Relaxed structures from a DFT study of HfCl4 adsorbed on bare NiO(100)

They can include metastable forms and reference structures, such as a clean host or a free molecule. Learned potentials proposed many of the starting structures, and made any amorphous part.

A slab (Cl4HfNi48O48), relaxed in r2SCAN+rVV10 with the first 32 atoms held:
101
Lattice="11.7369 0 0 0 11.7369 0 0 0 25" pbc="T T F"
O 1.479 1.464 5
O 4.413 1.464 5
O 7.348 1.464 5
O 10.282 1.464 5
Ni 0.016 2.931 5.016
Ni 2.951 2.931 5.016
Ni 5.885 2.931 5.016
Ni 8.819 2.931 5.016
O 1.479 4.398 5
O 4.413 4.398 5
O 7.348 4.398 5
O 10.282 4.398 5
Ni 0.016 5.865 5.016
Ni 2.951 5.865 5.016
Ni 5.885 5.865 5.016
Ni 8.819 5.865 5.016
O 1.479 7.332 5
O 4.413 7.332 5
O 7.348 7.332 5
O 10.282 7.332 5
Ni 0.016 8.799 5.016
Ni 2.951 8.799 5.016
Ni 5.885 8.799 5.016
Ni 8.819 8.799 5.016
O 1.479 10.266 5
O 4.413 10.266 5
O 7.348 10.266 5
O 10.282 10.266 5
Ni 0.016 11.733 5.016
Ni 2.951 11.733 5.016
Ni 5.885 11.733 5.016
Ni 8.819 11.733 5.016
Ni 1.459 4.403 7.043
Ni 7.335 4.402 7.045
Ni 1.459 10.262 7.043
Ni 7.335 10.262 7.045
O 2.943 0.013 7.102
O 5.845 0.014 7.103
Ni 1.463 1.464 7.06
Ni 4.392 1.464 7.056
Ni 7.329 1.464 7.064
Ni 10.266 1.464 7.054
O 2.943 2.914 7.103
O 5.845 2.914 7.104
O 8.801 2.933 7.055
O 11.728 2.933 7.054
Ni 4.397 4.394 7.064
Ni 10.266 4.4 7.055
O 2.929 5.868 7.054
O 5.867 5.868 7.054
O 8.803 5.869 7.051
O 11.728 5.871 7.05
Ni 1.463 7.332 7.055
Ni 4.398 7.332 7.054
Ni 7.334 7.332 7.055
Ni 10.266 7.332 7.052
O 2.929 8.796 7.054
O 5.867 8.796 7.054
O 8.804 8.795 7.051
O 11.728 8.794 7.05
Ni 4.397 10.27 7.064
Ni 10.266 10.264 7.055
O 8.801 11.732 7.055
O 11.728 11.731 7.053
O 1.43 1.464 9.087
O 7.342 1.464 9.091
O 10.254 1.464 9.114
Ni 8.8 2.933 9.098
Ni 11.704 2.933 9.097
O 1.408 4.442 9.066
O 4.384 4.413 9.091
O 7.36 4.441 9.067
O 10.253 4.4 9.113
Ni 2.911 5.881 9.098
Ni 5.849 5.88 9.097
Ni 8.793 5.877 9.096
Ni 11.705 5.876 9.095
O 1.447 7.332 9.113
O 4.384 7.332 9.114
O 7.32 7.332 9.113
O 10.252 7.332 9.116
Ni 2.911 8.784 9.097
Ni 5.849 8.785 9.097
Ni 8.793 8.788 9.096
Ni 11.705 8.789 9.096
O 1.408 10.222 9.066
O 7.36 10.223 9.065
O 4.384 10.252 9.09
O 10.253 10.264 9.113
Ni 8.8 11.731 9.098
Ni 11.704 11.731 9.097
Ni 2.819 3.025 9.191
Ni 5.954 3.023 9.196
Ni 2.819 11.639 9.19
Ni 5.955 11.64 9.196
O 4.386 1.465 9.343
Hf 4.386 1.462 11.267
Cl 2.694 3.154 11.674
Cl 6.081 3.153 11.673
Cl 2.694 11.506 11.673
Cl 6.081 11.507 11.668
